Relaxed structures: R-3m RbYS2(10-14) on Immm CsS(011)

3 cells of RbYS2(10-14) on 4 of CsS(011), with [12-3-1] along [100]; the film is strained by +4.9% and +3.8% in the plane and −1.7% along its normal. The learned potential PET-MAD placed the film on the substrate, for up to three pairs of terminations. DFT then relaxed up to 6 Å on each side of the interface, with the rest of the substrate held and the rest of the film rigid, and the same atoms of each slab alone.

The interface (32 Cs, 21 Rb, 74 S and 21 Y atoms), relaxed in r2SCAN+rVV10:
148
Lattice="10.2635 0 0 -5.1318 11.5195 0 0 0 53.76" pbc="T T F"
Cs -0.004 2.55 6.744
Cs 5.128 2.55 6.744
Cs -2.57 8.31 6.744
Cs 2.562 8.31 6.744
S 2.559 0.301 7.247
S 7.69 0.301 7.247
S -0.007 6.061 7.247
S 5.125 6.061 7.247
S 2.559 1.634 8.893
S 7.691 1.634 8.893
S -0.007 7.394 8.893
S 5.125 7.394 8.893
Cs 2.559 5.11 9.396
Cs 7.691 5.11 9.396
Cs -0.007 10.87 9.396
Cs 5.125 10.87 9.396
Cs 2.566 1.47 12.391
Cs 7.698 1.47 12.391
Cs 0 7.229 12.391
Cs 5.132 7.229 12.391
S 2.566 4.945 12.91
S 7.698 4.945 12.91
S 0 10.705 12.91
S 5.132 10.705 12.91
S 0 0.525 14.534
S 5.132 0.525 14.534
S -2.566 6.285 14.534
S 2.566 6.285 14.534
Cs 0 4.001 15.054
Cs 5.132 4.001 15.054
Cs -2.566 9.761 15.054
Cs 2.566 9.761 15.054
Cs 0 0.376 18.045
Cs 5.132 0.376 18.045
Cs -2.566 6.135 18.045
Cs 2.566 6.135 18.045
S 0 3.851 18.565
S 5.132 3.851 18.565
S -2.566 9.611 18.565
S 2.566 9.611 18.565
S 0 5.191 20.189
S 5.132 5.191 20.189
S -2.566 10.951 20.189
S 2.566 10.951 20.189
Cs 2.566 2.907 20.709
Cs 7.698 2.907 20.709
Cs 0 8.667 20.709
Cs 5.132 8.667 20.709
Cs 5.287 5.003 23.666
Cs -2.472 10.713 23.74
Cs 0.234 4.979 23.763
Cs 2.541 10.745 23.789
S 5.134 8.54 24.026
S 2.897 2.664 24.12
S 7.849 2.75 24.15
S 0.043 8.475 24.325
S 2.786 3.881 25.848
S 7.87 4.034 25.83
S 5.16 9.679 25.796
Cs 0.156 1.671 25.945
Cs -2.626 7.354 25.988
Cs 2.622 7.448 26.19
S -0.081 9.53 26.175
Cs 5.375 1.69 26.26
S 0.857 5.749 28.872
Rb -4.079 10.176 28.923
Rb 2.71 2.656 29.039
S -0.752 1.789 29.135
Rb 4.625 6.228 29.056
S 2.662 9.507 29.087
Y 0.158 8.412 29.204
Y -1.53 4.42 29.278
S 6.161 3.25 29.397
S -2.45 7.144 29.354
S -0.662 11.118 29.351
Y 7.097 0.565 29.527
S -1.627 4.53 31.943
S 0.043 8.393 31.915
Rb 1.778 5.333 32.032
S 6.906 0.674 32.094
Y 6.035 3.389 32.125
Y -2.499 7.227 32.089
Rb 3.539 9.073 32.119
Y -0.842 11.06 32.105
Rb 0.149 1.427 32.15
S 3.474 2.241 32.289
S 5.189 6.054 32.28
S -3.375 9.902 32.273
S 6.026 3.387 34.862
S -2.527 7.227 34.862
S -0.817 11.067 34.862
Rb 7.718 0.316 35.053
Y 3.446 2.241 35.052
Rb -0.835 4.156 35.053
Y 5.157 6.08 35.052
Rb 0.876 7.996 35.053
Y -3.396 9.92 35.052
S 0.861 1.089 35.244
S 2.572 4.928 35.244
S 4.282 8.768 35.244
S 3.416 2.255 37.8
S 5.126 6.095 37.8
S -3.427 9.934 37.8
Y 0.836 1.108 37.99
Rb 6.819 3.024 37.992
Y 2.547 4.948 37.99
Rb -1.734 6.864 37.992
Y 4.257 8.788 37.99
Rb -0.023 10.703 37.992
S -0.038 3.796 38.182
S 1.673 7.636 38.182
S 3.383 11.476 38.182
S 0.806 1.123 40.738
S 2.517 4.963 40.738
S 4.227 8.802 40.738
Rb 4.209 1.892 40.929
Y -0.063 3.816 40.928
Rb 5.92 5.731 40.929
Y 1.647 7.656 40.928
Rb -2.633 9.571 40.929
Y 3.358 11.496 40.928
S 7.615 2.664 41.12
S -0.937 6.504 41.12
S 0.773 10.344 41.12
S -0.093 3.831 43.709
S 1.618 7.671 43.709
S 3.329 11.51 43.709
Rb 1.546 0.787 43.891
Y 7.626 2.67 43.89
Rb 3.257 4.627 43.891
Y -0.927 6.51 43.89
Rb 4.967 8.466 43.891
Y 0.784 10.35 43.89
S 5.017 1.532 43.964
S 6.728 5.371 43.964
S -1.825 9.211 43.964
Y 4.856 1.605 46.578
S 7.465 2.742 46.624
Y 6.567 5.444 46.578
S -1.088 6.581 46.624
Y -1.986 9.284 46.578
S 0.623 10.421 46.624
S 2.434 0.384 46.977
Rb 0.612 3.514 47.01
S 4.144 4.224 46.977
Rb 2.322 7.354 47.01
S 5.855 8.064 46.977
Rb 4.033 11.194 47.01

The strained slab of R-3m RbYS2(10-14) alone (21 Rb, 42 S and 21 Y atoms), relaxed in r2SCAN+rVV10:
84
Lattice="10.2635 0 0 -5.1318 11.5195 0 0 0 32" pbc="T T F"
S -0.759 1.837 7.019
Rb 2.806 2.53 6.981
S 0.952 5.678 7.017
Rb 4.504 6.389 6.975
S 2.665 9.517 7.021
Rb -4.051 10.221 6.984
Y 7.084 0.616 7.419
S 6.186 3.32 7.378
Y -1.471 4.457 7.419
S -2.368 7.16 7.376
Y 0.242 8.295 7.42
S -0.655 11.002 7.378
S 6.924 0.687 10.035
S -1.629 4.528 10.035
S 0.082 8.367 10.034
Rb 0.132 1.431 10.108
Y 6.029 3.39 10.112
Rb 1.841 5.266 10.107
Y -2.522 7.229 10.11
Rb 3.546 9.117 10.114
Y -0.811 11.066 10.111
S 3.484 2.229 10.29
S 5.191 6.07 10.29
S -3.362 9.91 10.29
S 6.038 3.389 12.877
S -2.515 7.228 12.877
S -0.804 11.068 12.877
Rb 7.731 0.318 13.068
Y 3.458 2.242 13.067
Rb -0.823 4.157 13.068
Y 5.169 6.082 13.067
Rb 0.888 7.997 13.068
Y -3.384 9.922 13.067
S 0.874 1.09 13.259
S 2.584 4.93 13.259
S 4.295 8.77 13.259
S 3.428 2.256 15.815
S 5.139 6.096 15.815
S -3.414 9.936 15.815
Y 0.848 1.11 16.005
Rb 6.831 3.025 16.006
Y 2.559 4.95 16.005
Rb -1.722 6.865 16.006
Y 4.269 8.79 16.005
Rb -0.011 10.705 16.006
S -0.026 3.798 16.197
S 1.685 7.638 16.197
S 3.395 11.477 16.197
S 0.818 1.124 18.753
S 2.529 4.964 18.753
S 4.239 8.804 18.753
Rb 4.221 1.893 18.944
Y -0.051 3.817 18.943
Rb 5.932 5.733 18.944
Y 1.66 7.657 18.943
Rb -2.621 9.573 18.944
Y 3.37 11.497 18.943
S 7.628 2.666 19.135
S -0.925 6.505 19.135
S 0.786 10.345 19.135
S -0.08 3.832 21.724
S 1.63 7.672 21.724
S 3.341 11.512 21.724
Rb 1.558 0.788 21.906
Y 7.638 2.671 21.904
Rb 3.269 4.628 21.906
Y -0.914 6.511 21.904
Rb 4.979 8.468 21.906
Y 0.796 10.351 21.904
S 5.029 1.533 21.979
S 6.74 5.373 21.979
S -1.813 9.213 21.979
Y 4.868 1.606 24.593
S 7.477 2.743 24.639
Y 6.579 5.446 24.593
S -1.076 6.583 24.639
Y -1.974 9.286 24.593
S 0.635 10.423 24.639
S 2.446 0.385 24.992
Rb 0.624 3.516 25.025
S 4.157 4.225 24.992
Rb 2.334 7.356 25.025
S 5.867 8.065 24.992
Rb 4.045 11.195 25.025
